Relaxed surfaces of Pd5Te6 (P-31m)

Miller indices refer to the conventional cell with roughly a = 7.2 Å, c = 11.4 Å. A slab's termination, or an adsorbate's site, needn't be the most stable one. Unless it was free, the lattice is the bulk crystal's, which may come from another functional.

A (0001) slab (20 Pd and 24 Te atoms), relaxed in r2SCAN:
44
Lattice="7.1732 0 0 0 12.4244 0 0 0 25.606" pbc="T T F"
Pd 7.119 0 7.308
Te 2.277 0 8.484
Te 5.984 2.006 8.52
Te 5.984 10.418 8.52
Te 2.383 4.147 8.576
Te 5.989 6.212 8.592
Te 2.383 8.277 8.576
Pd 3.527 2.057 9.822
Pd 3.527 10.367 9.822
Pd 0.024 4.134 9.878
Pd 3.577 6.212 9.87
Pd 0.024 8.291 9.878
Pd 7.162 0 10.08
Te 4.701 0 11.314
Te 4.802 4.113 11.273
Te 1.212 6.212 11.32
Te 4.802 8.311 11.273
Te 1.187 2.085 11.369
Te 1.187 10.339 11.369
Pd 3.598 6.212 12.727
Pd 3.602 2.073 12.79
Pd 7.158 4.139 12.816
Pd 7.158 8.285 12.816
Pd 3.602 10.351 12.79
Pd 7.162 0 12.879
Te 2.4 4.127 14.237
Te 2.4 8.297 14.237
Te 2.375 0 14.286
Te 5.958 2.099 14.333
Te 6.059 6.212 14.292
Te 5.958 10.325 14.333
Pd 3.598 6.212 15.526
Pd 0.01 0 15.736
Pd 3.563 2.078 15.728
Pd 3.563 10.346 15.728
Pd 0.06 4.155 15.784
Pd 0.06 8.269 15.784
Te 4.77 0 17.014
Te 1.204 2.065 17.03
Te 1.204 10.36 17.03
Te 4.775 4.206 17.086
Te 1.31 6.212 17.122
Te 4.775 8.219 17.086
Pd 3.641 6.212 18.298

A (0001) slab with H added as an adsorbate (1 H, 20 Pd and 24 Te atoms), relaxed in r2SCAN with the first 25 atoms held:
45
Lattice="7.1732 0 0 0 12.4244 0 0 0 25.606" pbc="T T F"
Pd 7.119 0 6.058
Te 2.277 0 7.234
Te 5.984 2.006 7.27
Te 2.383 4.147 7.326
Te 5.989 6.212 7.342
Te 2.383 8.277 7.326
Te 5.984 10.418 7.27
Pd 3.527 2.057 8.572
Pd 0.024 4.134 8.628
Pd 3.577 6.212 8.62
Pd 0.024 8.291 8.628
Pd 3.527 10.367 8.572
Pd 7.162 0 8.83
Te 4.802 4.113 10.023
Te 4.802 8.311 10.023
Te 4.701 0 10.064
Te 1.187 2.085 10.119
Te 1.212 6.212 10.07
Te 1.187 10.339 10.119
Pd 3.602 2.073 11.54
Pd 3.598 6.212 11.477
Pd 3.602 10.351 11.54
Pd 7.162 0 11.629
Pd 7.158 4.139 11.566
Pd 7.158 8.285 11.566
Te 2.369 0 13.011
Te 2.41 4.133 13.004
Te 6.064 6.212 13.023
Te 2.41 8.291 13.004
Te 5.965 2.113 13.092
Te 5.965 10.312 13.092
Pd 3.63 6.212 14.305
Pd 0.018 0 14.487
Pd 3.571 2.072 14.459
Pd 0.103 4.167 14.549
Pd 0.103 8.258 14.549
Pd 3.571 10.353 14.459
Te 4.77 0 15.758
Te 1.224 2.052 15.778
Te 4.801 4.161 15.822
Te 4.801 8.263 15.822
Te 1.224 10.372 15.778
Te 1.335 6.212 15.896
Pd 3.817 6.212 17.077
H 5.078 6.212 18.013

A (0001) slab with H added as an adsorbate (1 H, 20 Pd and 24 Te atoms), relaxed in r2SCAN with the first 25 atoms held:
45
Lattice="7.1732 0 0 0 12.4244 0 0 0 25.606" pbc="T T F"
Pd 7.119 0 6.058
Te 2.277 0 7.234
Te 5.984 2.006 7.27
Te 2.383 4.147 7.326
Te 5.989 6.212 7.342
Te 2.383 8.277 7.326
Te 5.984 10.418 7.27
Pd 3.527 2.057 8.572
Pd 0.024 4.134 8.628
Pd 3.577 6.212 8.62
Pd 0.024 8.291 8.628
Pd 3.527 10.367 8.572
Pd 7.162 0 8.83
Te 4.802 4.113 10.023
Te 4.802 8.311 10.023
Te 4.701 0 10.064
Te 1.187 2.085 10.119
Te 1.212 6.212 10.07
Te 1.187 10.339 10.119
Pd 3.602 2.073 11.54
Pd 3.598 6.212 11.477
Pd 3.602 10.351 11.54
Pd 7.162 0 11.629
Pd 7.158 4.139 11.566
Pd 7.158 8.285 11.566
Te 2.374 8.332 12.891
Te 2.41 0.003 13.044
Te 5.994 2.061 13.018
Te 2.463 4.117 13.094
Te 6.046 6.121 13.136
Te 5.969 10.284 13.078
Pd 3.565 6.323 14.217
Pd 3.674 2.012 14.53
Pd 0.069 8.207 14.516
Pd 3.581 10.276 14.462
Pd 0.053 12.335 14.479
Pd 0.12 4.045 14.595
Te 1.292 1.947 15.778
Te 1.399 6.173 15.847
Te 4.781 8.14 15.83
Te 1.233 10.265 15.778
Te 4.819 12.309 15.758
Te 5.052 3.799 16.191
Pd 3.793 5.967 16.904
H 5.608 2.75 17.399

A (0001) slab with CO added as an adsorbate (1 C, 1 O, 20 Pd and 24 Te atoms), relaxed in r2SCAN with the first 25 atoms held:
46
Lattice="7.1732 0 0 0 12.4244 0 0 0 25.606" pbc="T T F"
Pd 7.119 0 6.058
Te 2.277 0 7.234
Te 5.984 2.006 7.27
Te 2.383 4.147 7.326
Te 5.989 6.212 7.342
Te 2.383 8.277 7.326
Te 5.984 10.418 7.27
Pd 3.527 2.057 8.572
Pd 0.024 4.134 8.628
Pd 3.577 6.212 8.62
Pd 0.024 8.291 8.628
Pd 3.527 10.367 8.572
Pd 7.162 0 8.83
Te 4.802 4.113 10.023
Te 4.802 8.311 10.023
Te 4.701 0 10.064
Te 1.187 2.085 10.119
Te 1.212 6.212 10.07
Te 1.187 10.339 10.119
Pd 3.602 2.073 11.54
Pd 3.598 6.212 11.477
Pd 3.602 10.351 11.54
Pd 7.162 0 11.629
Pd 7.158 4.139 11.566
Pd 7.158 8.285 11.566
Te 2.416 4.143 12.995
Te 6.037 6.212 13.029
Te 2.416 8.281 12.995
Te 2.373 0 13.054
Te 5.96 2.094 13.066
Te 5.961 10.331 13.064
Pd 3.616 6.212 14.395
Pd 0.006 0.001 14.489
Pd 3.578 2.078 14.466
Pd 0.052 4.146 14.491
Pd 0.054 8.278 14.49
Pd 3.578 10.347 14.465
Te 4.769 0 15.77
Te 1.208 2.065 15.768
Te 4.823 4.125 15.819
Te 1.246 6.213 15.819
Te 4.822 8.299 15.817
Te 1.209 10.36 15.767
Pd 3.651 6.213 17.094
C 3.678 6.215 18.997
O 3.699 6.223 20.137
